Relaxed crystal structures

NaAgXeO2 (I41/amd), relaxed in r2SCAN:
{"group": "I4_1/amd", "origin": 2, "cell": {"a": 5.936, "c": 28.796}, "sites": [["Na", "8e", 0, 0.25, 0.0217], ["Ag", "8e", 0, 0.25, 0.2474], ["Xe", "4a", 0, 0.75, 0.125], ["Xe", "4b", 0, 0.25, 0.375], ["O", "16f", 0.2743, 0, 0]]}

NaAgXeO2 (P21/c), relaxed in r2SCAN:
{"group": "P2_1/c", "cell": {"a": 49.829, "b": 6.817, "c": 5.525, "beta": 88.99}, "sites": [["Ag", "4e", 0.0775, 0.1289, 0.818], ["Ag", "4e", 0.0292, 0.8713, 0.9404], ["Ag", "4e", 0.1834, 0.1317, 0.5712], ["Ag", "4e", 0.1358, 0.8695, 0.6953], ["Na", "4e", 0.0814, 0.8746, 0.3167], ["Na", "4e", 0.0251, 0.1252, 0.4411], ["Na", "4e", 0.1873, 0.8957, 0.069], ["Na", "4e", 0.1316, 0.1225, 0.2006], ["O", "4e", 0.0518, 0.0793, 0.0983], ["O", "4e", 0.0548, 0.9214, 0.6598], ["O", "4e", 0.0991, 0.3256, 0.0079], ["O", "4e", 0.0077, 0.6747, 0.7506], ["O", "4e", 0.1579, 0.0801, 0.854], ["O", "4e", 0.1629, 0.9069, 0.4203], ["O", "4e", 0.2037, 0.3321, 0.7587], ["O", "4e", 0.114, 0.6727, 0.5059], ["Xe", "4e", 0.2546, 0.9859, 0.7884], ["Xe", "4e", 0.3246, 0.0003, 0.2777], ["Xe", "4e", 0.3947, 0, 0.7666], ["Xe", "4e", 0.4649, 0, 0.2555]]}

NaAgXeO2 (P-1), relaxed in r2SCAN:
{"group": "P-1", "cell": {"a": 5.966, "b": 6.22, "c": 50.472, "alpha": 92.41, "beta": 88.31, "gamma": 90}, "sites": [["Ag", "2i", 0.1181, 0.1353, 0.0276], ["Ag", "2i", 0.6181, 0.1353, 0.0276], ["Ag", "2i", 0.3543, 0.4056, 0.0828], ["Ag", "2i", 0.8543, 0.4056, 0.0828], ["Ag", "2i", 0.0907, 0.6781, 0.1376], ["Ag", "2i", 0.5907, 0.6781, 0.1376], ["Ag", "2i", 0.3268, 0.9553, 0.1932], ["Ag", "2i", 0.8268, 0.9555, 0.1934], ["Na", "2i", 0.1181, 0.6352, 0.0276], ["Na", "2i", 0.6181, 0.6352, 0.0276], ["Na", "2i", 0.3544, 0.9063, 0.0828], ["Na", "2i", 0.8544, 0.9063, 0.0828], ["Na", "2i", 0.0905, 0.1776, 0.1382], ["Na", "2i", 0.5905, 0.1776, 0.1382], ["Na", "2i", 0.3272, 0.4586, 0.1915], ["Na", "2i", 0.8273, 0.4587, 0.1912], ["O", "2i", 0.3701, 0.339, 0.0195], ["O", "2i", 0.8701, 0.339, 0.0195], ["O", "2i", 0.3661, 0.9316, 0.0357], ["O", "2i", 0.8661, 0.9316, 0.0357], ["O", "2i", 0.1064, 0.6098, 0.0748], ["O", "2i", 0.6063, 0.6097, 0.0748], ["O", "2i", 0.1024, 0.2017, 0.0909], ["O", "2i", 0.6023, 0.2017, 0.0909], ["O", "2i", 0.3425, 0.8838, 0.1302], ["O", "2i", 0.8425, 0.8837, 0.1301], ["O", "2i", 0.3388, 0.4722, 0.145], ["O", "2i", 0.8389, 0.4719, 0.1449], ["O", "2i", 0.0782, 0.1657, 0.1873], ["O", "2i", 0.5783, 0.1657, 0.1873], ["O", "2i", 0.0755, 0.7455, 0.1982], ["O", "2i", 0.5756, 0.7455, 0.1982], ["Xe", "2i", 0.308, 0.9206, 0.268], ["Xe", "2i", 0.8099, 0.4167, 0.2603], ["Xe", "2i", 0.7918, 0.943, 0.3329], ["Xe", "2i", 0.292, 0.4428, 0.3319], ["Xe", "2i", 0.2751, 0.9658, 0.3995], ["Xe", "2i", 0.7751, 0.4657, 0.3994], ["Xe", "2i", 0.7584, 0.9886, 0.4665], ["Xe", "2i", 0.2584, 0.4886, 0.4665]]}

NaAgXeO2 (P-1), relaxed in r2SCAN:
{"group": "P-1", "cell": {"a": 6.947, "b": 3.612, "c": 5.572, "alpha": 91.98, "beta": 114.61, "gamma": 79.45}, "sites": [["Xe", "1a", 0, 0, 0], ["Ag", "1d", 0.5, 0, 0], ["Na", "1h", 0.5, 0.5, 0.5], ["O", "2i", 0.327, 0.045, 0.2226]]}

NaAgXeO2 (P-1), relaxed in r2SCAN:
{"group": "P-1", "cell": {"a": 51.194, "b": 6.582, "c": 5.646, "alpha": 89.64, "beta": 88.23, "gamma": 90.98}, "sites": [["Ag", "2i", 0.0239, 0.1319, 0.941], ["Ag", "2i", 0.0239, 0.374, 0.4406], ["Ag", "2i", 0.0811, 0.8789, 0.8196], ["Ag", "2i", 0.0807, 0.643, 0.3223], ["Ag", "2i", 0.1282, 0.1476, 0.7062], ["Ag", "2i", 0.1272, 0.3876, 0.207], ["Ag", "2i", 0.1896, 0.8881, 0.2735], ["Ag", "2i", 0.1894, 0.8826, 0.773], ["Na", "2i", 0.0274, 0.8784, 0.4386], ["Na", "2i", 0.0275, 0.6294, 0.9385], ["Na", "2i", 0.0769, 0.1325, 0.3242], ["Na", "2i", 0.077, 0.387, 0.8237], ["Na", "2i", 0.1331, 0.9002, 0.1974], ["Na", "2i", 0.1364, 0.6353, 0.7108], ["Na", "2i", 0.1831, 0.3927, 0.19], ["Na", "2i", 0.1868, 0.3348, 0.6868], ["O", "2i", 0.9987, 0.0784, 0.2175], ["O", "2i", 0.9988, 0.4212, 0.718], ["O", "2i", 0.0451, 0.3303, 0.1333], ["O", "2i", 0.0452, 0.181, 0.6335], ["O", "2i", 0.0594, 0.6851, 0.6278], ["O", "2i", 0.0593, 0.8331, 0.1259], ["O", "2i", 0.1034, 0.0866, 0.9825], ["O", "2i", 0.1036, 0.4439, 0.4877], ["O", "2i", 0.1069, 0.9314, 0.544], ["O", "2i", 0.1056, 0.5954, 0.044], ["O", "2i", 0.1481, 0.3424, 0.9033], ["O", "2i", 0.1495, 0.2058, 0.4045], ["O", "2i", 0.1708, 0.7217, 1.0331], ["O", "2i", 0.1806, 0.6737, 0.5243], ["O", "2i", 0.1969, 0.0916, 1.0151], ["O", "2i", 0.2062, 1.0527, 0.5197], ["Xe", "2i", 0.2673, -0.0308, 0.8165], ["Xe", "2i", 0.2493, 0.4698, 0.3073], ["Xe", "2i", 0.334, -0.0228, 0.2969], ["Xe", "2i", 0.327, 0.4763, 0.7985], ["Xe", "2i", 0.4002, -0.0137, 0.7781], ["Xe", "2i", 0.3971, 0.4859, 0.279], ["Xe", "2i", 0.4667, -0.0046, 0.2594], ["Xe", "2i", 0.4658, 0.4953, 0.7596]]}

NaAgXeO2 (P21/c), relaxed in r2SCAN:
{"group": "P2_1/c", "cell": {"a": 25.255, "b": 6.827, "c": 5.539, "beta": 94.87}, "sites": [["Ag", "4e", 0.1517, 0.1316, 0.8843], ["Ag", "4e", 0.0575, 0.8693, 0.9642], ["Na", "4e", 0.1593, 0.8957, 0.3862], ["Na", "4e", 0.0497, 0.1227, 0.4661], ["O", "4e", 0.1013, 0.0794, 0.1432], ["O", "4e", 0.1112, 0.9068, 0.7148], ["O", "4e", 0.1916, 0.332, 0.0906], ["O", "4e", 0.0144, 0.6727, 0.7544], ["Xe", "4e", 0.2924, 0.9855, 0.1692], ["Xe", "4e", 0.4306, 0.0003, 0.7231]]}

NaAgXeO2 (P-1), relaxed in r2SCAN:
{"group": "P-1", "cell": {"a": 5.961, "b": 6.202, "c": 25.928, "alpha": 85.13, "beta": 93.3, "gamma": 90}, "sites": [["Na", "2i", 0.1113, 0.1453, 0.4455], ["Na", "2i", 0.1646, 0.5554, 0.658], ["Na", "2i", 0.3352, 0.4446, 0.3414], ["Na", "2i", 0.3887, 0.8547, 0.5545], ["Ag", "2i", 0.1117, 0.6462, 0.4468], ["Ag", "2i", 0.1657, 0.0578, 0.6625], ["Ag", "2i", 0.3344, 0.9419, 0.3379], ["Ag", "2i", 0.3884, 0.3538, 0.5532], ["Xe", "2i", 0.1982, 0.5749, 0.7931], ["Xe", "2i", 0.2338, 1.023, 0.9352], ["Xe", "2i", 0.2666, 0.4765, 0.0664], ["Xe", "2i", 0.298, -0.0682, 0.1915], ["O", "2i", 0.0818, 0.7336, 0.3278], ["O", "2i", 0.0873, 0.1504, 0.3497], ["O", "2i", 0.1347, 0.1504, 0.5384], ["O", "2i", 0.1419, 0.5581, 0.5675], ["O", "2i", 0.358, 0.4423, 0.4322], ["O", "2i", 0.3653, 0.8498, 0.4614], ["O", "2i", 0.4126, 0.8496, 0.6503], ["O", "2i", 0.4181, 0.2664, 0.6722]]}
